Relaxed surfaces of YCu3Te3 (R-3)

Miller indices refer to the conventional cell with roughly a = 7.4 Å, c = 21.3 Å. A slab's termination, or an adsorbate's site, needn't be the most stable one. Unless it was free, the lattice is the bulk crystal's, which may come from another functional.

A (11-23) slab (24 Cu, 24 Te and 8 Y atoms), relaxed in r2SCAN with the first 24 atoms held:
56
Lattice="8.2364 0 0 3.3305 12.3892 0 0 0 27.3513" pbc="T T F"
Cu 5.176 7.362 11.296
Te 4.565 9.89 11.652
Te 2.256 1.691 11.844
Te 3.348 5.612 11.775
Y 7.847 0.105 12
Y 10.201 8.328 12.073
Te 7.556 6.742 12.23
Te 6.464 2.82 12.298
Te 8.577 10.932 12.422
Cu 4.635 1.071 12.778
Cu 6.658 9.032 12.994
Cu 5.569 5.291 13.146
Cu 4.243 9.784 14.205
Cu 3.154 6.043 14.358
Cu 1.846 1.615 14.573
Te 1.235 4.143 14.929
Te 2.256 8.333 15.122
Te 3.348 12.255 15.053
Y 7.847 6.747 15.278
Y 6.871 2.581 15.351
Te 4.225 0.995 15.507
Te 6.464 9.463 15.576
Te 5.247 5.185 15.699
Cu 4.635 7.713 16.055
Te 4.482 3.246 8.134
Te 6.661 11.498 8.24
Te 8.656 4.299 8.547
Te 5.52 7.422 8.515
Cu 6.234 5.019 8.726
Cu 7.362 9.127 8.817
Te 7.559 0.137 8.939
Cu 5.09 0.831 8.879
Y 1.921 1.682 8.929
Y 3.037 5.887 8.934
Te 9.819 8.521 8.968
Cu 7.972 6.745 9.537
Cu 6.849 2.582 9.6
Cu 8.953 10.879 9.852
Cu 4.443 2.604 10.674
Cu 6.909 12.11 10.755
Cu 2.903 2.965 16.596
Cu 2.038 0.082 16.678
Cu 9.095 4.196 17.499
Cu 7.869 0.104 17.751
Cu 10.076 8.33 17.814
Y 4.56 1.003 18.422
Te 7.159 2.548 18.412
Te 8.229 6.554 18.384
Y 6.775 9.188 18.417
Cu 1.392 1.855 18.473
Cu 2.45 5.948 18.534
Cu 3.578 10.056 18.625
Te 4.291 7.653 18.836
Te 9.392 10.776 18.805
Te 3.151 3.577 19.112
Te 5.33 11.829 19.218
